Relaxed point defects in Ti4In2N3 (R-3m)

Each is one defect in a periodic cell, named by the atoms that it adds and removes. Nearby atoms may have rearranged, and its site needn't be the most stable one. Unless it was free, the lattice is the bulk crystal's, which may come from another functional.

One In vacancy (In23N36Ti48), relaxed in r2SCAN:
107
Lattice="-9.1578 -5.2873 0 -9.1578 5.2873 0 -4.5789 -6.1685 -14.6737" pbc="T T T"
N -15.262 -8.815 -14.67
N -12.21 -8.813 -14.669
N -13.735 -6.165 -14.669
Ti -13.733 -9.695 -13.431
Ti -15.258 -7.055 -13.437
Ti -18.316 -7.049 -13.445
Ti -12.21 -7.05 -13.435
Ti -9.156 -7.046 -13.434
Ti -19.839 -4.4 -13.438
Ti -16.791 -4.399 -13.44
Ti -13.739 -4.408 -13.433
Ti -10.688 -4.407 -13.44
Ti -7.625 -4.408 -13.439
Ti -15.262 -1.764 -13.437
Ti -12.215 -1.768 -13.44
N -16.782 -7.936 -12.243
N -13.737 -7.932 -12.228
N -10.683 -7.931 -12.228
N -21.36 -5.292 -12.22
N -18.316 -5.277 -12.244
N -15.271 -5.291 -12.22
N -12.213 -5.285 -12.229
N -9.158 -5.278 -12.221
N -6.105 -5.286 -12.229
N -16.791 -2.643 -12.229
N -13.736 -2.645 -12.23
N -10.693 -2.648 -12.243
Ti -16.791 -6.167 -11.175
Ti -9.158 -3.522 -11.174
Ti -10.683 -0.882 -11.173
Ti -12.214 -8.804 -11.136
Ti -13.73 -6.169 -11.136
Ti -10.689 -6.173 -11.137
Ti -7.628 -6.174 -11.135
Ti -18.315 -3.531 -11.135
Ti -15.259 -3.516 -11.136
Ti -12.204 -3.52 -11.135
Ti -6.112 -3.52 -11.135
Ti -13.744 -0.881 -11.135
In -9.159 -7.056 -8.764
In -12.212 -7.047 -8.76
In -16.851 -4.511 -8.781
In -13.732 -4.403 -8.764
In -4.585 -4.401 -8.764
In -10.622 -4.297 -8.781
In -7.695 -4.301 -8.779
In -15.265 -1.763 -8.757
In -12.093 -1.76 -8.779
In -6.229 -1.76 -8.779
In -10.625 0.778 -8.781
In -12.212 -7.05 -5.925
In -16.797 -4.427 -5.928
In -13.737 -4.405 -5.922
In -10.671 -4.392 -5.928
In -7.645 -4.394 -5.929
In -18.316 -1.765 -5.922
In -15.265 -1.764 -5.923
In -12.192 -1.757 -5.926
In -6.125 -1.758 -5.929
In -13.739 0.88 -5.919
In -10.68 0.861 -5.929
In -9.16 -1.763 -5.807
Ti -12.207 -5.286 -3.541
Ti -9.158 -5.286 -3.538
Ti -16.791 -2.649 -3.54
Ti -13.733 -2.645 -3.539
Ti -10.685 -2.647 -3.511
Ti -7.629 -2.646 -3.513
Ti -4.582 -2.642 -3.539
Ti -15.265 0.001 -3.539
Ti -12.206 -0.002 -3.536
Ti -9.157 0.001 -3.512
Ti -6.108 -0.003 -3.539
Ti -10.683 2.639 -3.54
N -12.213 -3.528 -2.435
N -9.156 -3.526 -2.427
N -6.102 -3.527 -2.436
N -16.79 -0.883 -2.446
N -13.737 -0.88 -2.447
N -10.684 -0.882 -2.427
N -7.63 -0.881 -2.429
N -4.577 -0.879 -2.445
N -1.525 -0.883 -2.446
N -12.211 1.763 -2.445
N -9.158 1.766 -2.435
N -6.103 1.762 -2.446
Ti -10.684 -4.41 -1.229
Ti -7.631 -4.41 -1.23
Ti -15.262 -1.762 -1.24
Ti -12.214 -1.761 -1.233
Ti -9.157 -1.762 -1.222
Ti -6.102 -1.76 -1.229
Ti -3.052 -1.761 -1.236
Ti -13.737 0.881 -1.24
Ti -10.687 0.883 -1.229
Ti -7.63 0.883 -1.229
Ti -4.578 0.882 -1.236
Ti -9.159 3.524 -1.236
N -4.577 -2.64 -0.001
N -15.264 -0.001 -0.004
N -12.209 0.002 -0.003
N -6.104 -0.002 0.001
N -3.053 -0.003 0
N -0.001 0 0.001
N -10.683 2.646 0
N -7.633 2.643 -0.001
N -4.58 2.642 -0.004
